Relaxed crystal structures

YPO4 (Cmcm), relaxed in r2SCAN:
{"group": "Cmcm", "cell": {"a": 5.362, "b": 8.1, "c": 7.382}, "sites": [["Y", "4a", 0, 0, 0], ["P", "4c", 0, 0.3651, 0.25], ["O", "8f", 0, 0.2654, 0.0756], ["O", "8g", 0.2389, 0.4749, 0.25]]}

YPO4 (P6222), relaxed in r2SCAN:
{"group": "P6_222", "cell": {"a": 6.873, "c": 6.25}, "sites": [["Y", "3c", 0.5, 0, 0], ["P", "3d", 0.5, 0, 0.5], ["O", "12k", 0.4436, 0.1404, 0.3484]]}

YPO4 (P-62m), relaxed in r2SCAN:
{"group": "P-62m", "cell": {"a": 6.506, "c": 6.186}, "sites": [["Y", "3f", 0.3447, 0, 0], ["P", "3g", 0.7345, 0, 0.5], ["O", "1a", 0, 0, 0], ["O", "2c", "1/3", "2/3", 0], ["O", "3g", 0.2219, 0, 0.5], ["O", "6i", 0.6247, 0, 0.29]]}

YPO4 (P-4m2), no spin, relaxed in r2SCAN:
{"group": "P-4m2", "cell": {"a": 6.922, "c": 5.975}, "sites": [["Y", "1a", 0, 0, 0], ["Y", "2g", 0, 0.5, 0.3083], ["P", "1d", 0, 0, 0.5], ["P", "2g", 0, 0.5, 0.7834], ["O", "4j", 0.1741, 0, 0.6577], ["O", "4j", 0.3289, 0, 0.0481], ["O", "4k", 0.1752, 0.5, 0.6259]]}

YPO4 (P-4m2), relaxed in r2SCAN:
{"group": "P-4m2", "cell": {"a": 6.922, "c": 5.975}, "sites": [["Y", "1a", 0, 0, 0], ["Y", "2g", 0, 0.5, 0.3083], ["P", "1d", 0, 0, 0.5], ["P", "2g", 0, 0.5, 0.7834], ["O", "4j", 0.1741, 0, 0.6577], ["O", "4j", 0.3289, 0, 0.0481], ["O", "4k", 0.1752, 0.5, 0.6259]]}

YPO4 (Pnma), relaxed in r2SCAN:
{"group": "Pnma", "cell": {"a": 10.689, "b": 6.326, "c": 5.403}, "sites": [["Y", "4c", 0.2785, 0.25, 0.969], ["P", "4c", 0.1036, 0.25, 0.4064], ["O", "4c", 0.136, 0.25, 0.6797], ["O", "4c", 0.4638, 0.25, 0.1368], ["O", "8d", 0.1684, 0.059, 0.2737]]}

YPO4 (I41/a), relaxed in r2SCAN:
{"group": "I4_1/a", "origin": 2, "cell": {"a": 4.821, "c": 11.187}, "sites": [["Y", "4b", 0, 0.25, 0.625], ["P", "4a", 0, 0.25, 0.125], ["O", "16f", 0.1238, 0.0087, 0.1989]]}
